Relaxed structures: Pm-3n Nb3Ge(100) on Fm-3m NaF(100)

2 cells of Nb3Ge(100) on 5 of NaF(100), with [01-1] along [01-3]; the film is strained by −1.0% and −1.0% in the plane and +0.9% along its normal. The learned potential PET-MAD placed the film on the substrate, for up to three pairs of terminations. DFT then relaxed up to 6 Å on each side of the interface, with the rest of the substrate held and the rest of the film rigid, and the same atoms of each slab alone.

The interface (40 F, 10 Ge, 40 Na and 30 Nb atoms), relaxed in r2SCAN+rVV10:
120
Lattice="3.2144 6.4288 0 -6.4288 3.2144 0 0 0 44.8" pbc="T T F"
F -6.427 3.213 7.235
F -3.212 3.213 7.235
F 0.002 3.213 7.235
F -3.212 6.427 7.235
F 0.002 6.427 7.235
Na -1.607 1.605 7.272
Na -4.821 4.819 7.272
Na -1.607 4.819 7.272
Na 1.608 4.819 7.272
Na -1.607 8.033 7.272
Na -6.423 3.217 9.546
Na -3.209 3.217 9.546
Na 0.006 3.217 9.546
Na -3.209 6.432 9.546
Na 0.006 6.432 9.546
F -1.6 1.611 9.552
F -4.814 4.825 9.552
F -1.6 4.825 9.552
F 1.615 4.825 9.552
F -1.6 8.04 9.552
F 0 0 11.84
Na -1.607 1.607 11.84
F -3.214 3.214 11.84
F 0 3.214 11.84
Na -4.822 4.822 11.84
Na -1.607 4.822 11.84
Na 1.607 4.822 11.84
F -3.214 6.429 11.84
F 0 6.429 11.84
Na -1.607 8.036 11.84
Na 0 0 14.113
F -1.607 1.607 14.113
Na -3.214 3.214 14.113
Na 0 3.214 14.113
F -4.822 4.822 14.113
F -1.607 4.822 14.113
F 1.607 4.822 14.113
Na -3.214 6.429 14.113
Na 0 6.429 14.113
F -1.607 8.036 14.113
F 0 0 16.386
Na -1.607 1.607 16.386
F -3.214 3.214 16.386
F 0 3.214 16.386
Na -4.822 4.822 16.386
Na -1.607 4.822 16.386
Na 1.607 4.822 16.386
F -3.214 6.429 16.386
F 0 6.429 16.386
Na -1.607 8.036 16.386
F -1.607 1.605 18.68
Na -6.425 3.212 18.67
Na -3.21 3.204 18.697
Na 0.007 3.204 18.669
F -4.808 4.812 18.666
F -1.604 4.816 18.669
F 1.603 4.823 18.663
Na -3.212 6.428 18.668
Na 0.003 6.432 18.69
F -1.602 8.033 18.683
F -6.422 3.211 20.932
F -0.01 3.205 20.946
Na -4.83 4.797 20.948
Na -1.603 4.814 20.926
Na 1.629 4.826 20.933
F -3.196 6.418 20.945
Na -1.57 1.589 20.972
F 0.009 6.48 21.033
Na -1.634 8.042 20.976
F -3.211 3.151 21.056
F -4.978 4.79 23.134
F -1.602 4.827 23.084
F 1.754 4.844 23.097
Na 0.033 3.316 23.264
Na -3.258 6.326 23.266
Na -3.247 3.369 23.431
Na 0.081 6.273 23.366
Na 3.198 6.422 23.866
F -1.465 7.847 23.949
F -1.747 1.749 24.004
Nb -1.304 7.593 26.104
Nb -1.952 1.908 26.247
Ge -4 3.931 26.391
Ge 0.804 5.56 26.374
Nb 0.461 2.738 26.453
Nb -3.613 6.764 26.52
Nb -1.581 4.72 27.325
Nb -3.203 9.579 27.354
Nb -3.589 2.727 28.844
Nb 0.42 6.773 28.842
Ge -0.791 2.337 28.869
Nb 1.216 4.343 28.853
Nb -4.407 5.152 28.863
Ge -2.361 7.163 28.891
Nb -1.593 4.738 30.072
Nb -3.207 9.57 30.079
Nb -1.998 1.936 31.397
Nb 0.408 2.732 31.401
Ge -4.009 3.941 31.4
Ge 0.813 5.548 31.4
Nb -3.605 6.758 31.397
Nb -1.199 7.553 31.401
Nb -1.597 4.745 32.709
Nb -3.204 9.567 32.709
Ge -0.797 2.332 33.92
Ge -2.405 7.154 33.92
Nb -3.61 2.734 34.003
Nb 1.211 4.341 34.003
Nb -4.414 5.15 34.001
Nb 0.408 6.758 34.001
Nb -1.6 4.744 35.363
Nb -3.208 9.566 35.363
Nb -1.957 1.951 36.505
Nb 0.361 2.723 36.515
Nb -3.564 6.772 36.505
Nb -1.247 7.545 36.515
Ge -4.013 3.944 36.552
Ge 0.808 5.551 36.552
Nb -1.602 4.749 37.781
Nb -3.209 9.57 37.781

The strained slab of Pm-3n Nb3Ge(100) alone (10 Ge and 30 Nb atoms), relaxed in r2SCAN+rVV10:
40
Lattice="3.2144 6.4288 0 -6.4288 3.2144 0 0 0 25.6" pbc="T T F"
Ge -3.598 3.669 7.043
Ge 1.224 5.276 7.043
Nb -1.547 1.674 7.106
Nb 0.782 2.45 7.109
Nb -3.154 6.496 7.106
Nb -0.826 7.271 7.109
Nb -1.187 4.473 8.083
Nb -2.794 9.294 8.083
Ge -0.383 2.06 9.6
Nb -3.194 2.458 9.565
Nb 1.627 4.065 9.565
Nb -4.001 4.879 9.567
Nb 0.821 6.486 9.567
Ge -1.99 6.882 9.6
Nb -1.186 4.471 10.817
Nb -2.794 9.293 10.817
Nb -1.587 1.663 12.114
Nb 0.819 2.458 12.117
Ge -3.597 3.668 12.116
Ge 1.224 5.275 12.116
Nb -3.194 6.484 12.114
Nb -0.788 7.28 12.117
Nb -1.186 4.472 13.425
Nb -2.793 9.293 13.425
Ge -0.386 2.059 14.636
Ge -1.993 6.88 14.636
Nb -3.199 2.461 14.72
Nb 1.623 4.068 14.72
Nb -4.002 4.877 14.718
Nb 0.819 6.484 14.718
Nb -1.189 4.471 16.079
Nb -2.796 9.292 16.079
Nb -1.546 1.677 17.221
Nb 0.772 2.45 17.231
Nb -3.153 6.499 17.221
Nb -0.835 7.272 17.231
Ge -3.602 3.67 17.268
Ge 1.22 5.278 17.268
Nb -1.19 4.475 18.497
Nb -2.797 9.297 18.497

The interface (40 F, 10 Ge, 40 Na and 30 Nb atoms), relaxed in r2SCAN+rVV10:
120
Lattice="3.2144 6.4288 0 -6.4288 3.2144 0 0 0 43.2" pbc="T T F"
F -6.427 3.213 6.742
F -3.212 3.213 6.742
F 0.002 3.213 6.742
F -3.212 6.427 6.742
F 0.002 6.427 6.742
Na -1.607 1.605 6.778
Na -4.821 4.819 6.778
Na -1.607 4.819 6.778
Na 1.608 4.819 6.778
Na -1.607 8.033 6.778
F -1.6 1.611 9.058
Na -6.423 3.217 9.052
Na -3.209 3.217 9.052
Na 0.006 3.217 9.052
F -4.814 4.825 9.058
F -1.6 4.825 9.058
F 1.615 4.825 9.058
Na -3.209 6.432 9.052
Na 0.006 6.432 9.052
F -1.6 8.04 9.058
F 0 0 11.347
Na -1.607 1.607 11.347
F -3.214 3.214 11.347
F 0 3.214 11.347
Na -4.822 4.822 11.347
Na -1.607 4.822 11.347
Na 1.607 4.822 11.347
F -3.214 6.429 11.347
F 0 6.429 11.347
Na -1.607 8.036 11.347
Na 0 0 13.619
F -1.607 1.607 13.619
Na -3.214 3.214 13.619
Na 0 3.214 13.619
F -4.822 4.822 13.619
F -1.607 4.822 13.619
F 1.607 4.822 13.619
Na -3.214 6.429 13.619
Na 0 6.429 13.619
F -1.607 8.036 13.619
F 0 0 15.892
Na -1.607 1.607 15.892
F -3.214 3.214 15.892
F 0 3.214 15.892
Na -4.822 4.822 15.892
Na -1.607 4.822 15.892
Na 1.607 4.822 15.892
F -3.214 6.429 15.892
F 0 6.429 15.892
Na -1.607 8.036 15.892
F -1.599 1.563 18.181
Na -3.206 3.172 18.166
Na 0.002 3.181 18.203
F -4.822 4.785 18.158
F -1.602 4.782 18.198
F 1.613 4.776 18.201
Na -3.21 6.386 18.186
Na 0.01 6.375 18.206
F -1.596 7.985 18.163
Na -3.21 9.596 18.17
F -3.198 3.123 20.422
Na -4.805 4.751 20.403
Na -1.604 7.932 20.418
F -3.204 9.564 20.437
Na -1.596 1.52 20.462
F 0.023 3.172 20.538
Na -1.61 4.726 20.517
Na 1.638 4.752 20.526
F -3.205 6.341 20.491
F 0.002 6.302 20.549
F -4.705 4.725 22.578
F -1.694 7.882 22.603
F -1.595 1.506 22.659
Na -3.33 2.969 22.68
Na -6.303 3.229 22.726
Na 0.109 2.974 22.892
Na -3.177 6.277 22.907
Na -0.05 6.441 22.982
F -1.663 4.522 23.072
F 1.708 4.826 23.059
Nb -1.85 4.005 25.226
Nb 1.953 5.129 25.236
Ge -1.546 1.333 26.487
Nb -5.175 4.063 26.538
Ge -3.155 6.157 26.504
Nb -1.134 8.243 26.532
Nb 0.474 3.325 26.615
Nb -0.35 5.761 26.626
Nb -2.448 3.719 27.724
Nb 2.568 5.371 27.73
Nb -0.33 1.723 29.074
Ge -4.759 2.93 29.123
Ge 0.061 4.537 29.113
Nb -4.372 5.734 29.075
Nb -1.934 6.557 29.08
Nb 0.452 7.356 29.074
Nb -2.344 3.738 30.333
Nb 2.465 5.339 30.332
Ge -1.546 1.32 31.64
Nb 0.46 3.335 31.642
Nb -5.159 4.134 31.643
Nb -0.338 5.741 31.643
Ge -3.153 6.142 31.64
Nb -1.147 8.157 31.642
Nb -2.35 3.732 32.955
Nb 2.472 5.339 32.955
Nb -0.341 1.723 34.212
Ge -4.762 2.926 34.152
Ge 0.06 4.534 34.152
Nb -4.358 5.742 34.208
Nb -1.948 6.545 34.212
Nb 0.464 7.349 34.208
Nb -2.349 3.736 35.652
Nb 2.473 5.343 35.652
Ge -1.547 1.323 36.648
Ge -3.154 6.144 36.648
Nb 0.443 3.376 36.66
Nb -5.153 4.092 36.654
Nb -0.331 5.699 36.654
Nb -1.164 8.198 36.66

The strained slab of Pm-3n Nb3Ge(100) alone (10 Ge and 30 Nb atoms), relaxed in r2SCAN+rVV10:
40
Lattice="3.2144 6.4288 0 -6.4288 3.2144 0 0 0 25.6" pbc="T T F"
Nb -2.312 3.298 7.127
Nb -3.896 8.127 7.127
Ge -1.495 0.892 8.336
Ge -3.103 5.714 8.336
Nb 0.499 2.946 8.399
Nb -5.097 3.663 8.398
Nb -0.274 5.268 8.397
Nb -1.107 7.765 8.4
Nb -2.293 3.306 9.562
Nb -3.907 8.125 9.562
Nb -0.259 1.304 10.909
Ge -4.709 2.5 10.934
Ge 0.113 4.107 10.937
Nb -4.335 5.303 10.908
Nb -1.866 6.127 10.909
Nb 0.486 6.91 10.908
Nb -2.3 3.303 12.2
Nb -3.905 8.125 12.2
Ge -1.494 0.89 13.478
Nb 0.512 2.906 13.481
Nb -5.107 3.704 13.481
Nb -0.286 5.311 13.481
Ge -3.101 5.712 13.478
Nb -1.095 7.727 13.481
Nb -2.298 3.302 14.793
Nb -3.905 8.124 14.793
Ge -4.71 2.497 15.99
Ge 0.112 4.104 15.99
Nb -4.306 5.312 16.046
Nb 0.516 6.919 16.046
Nb -0.288 1.293 16.05
Nb -1.896 6.115 16.05
Nb -2.297 3.306 17.49
Nb -3.904 8.127 17.49
Ge -1.494 0.893 18.486
Nb 0.495 2.947 18.498
Nb -5.101 3.662 18.492
Nb -0.279 5.27 18.492
Ge -3.102 5.715 18.486
Nb -1.112 7.768 18.498
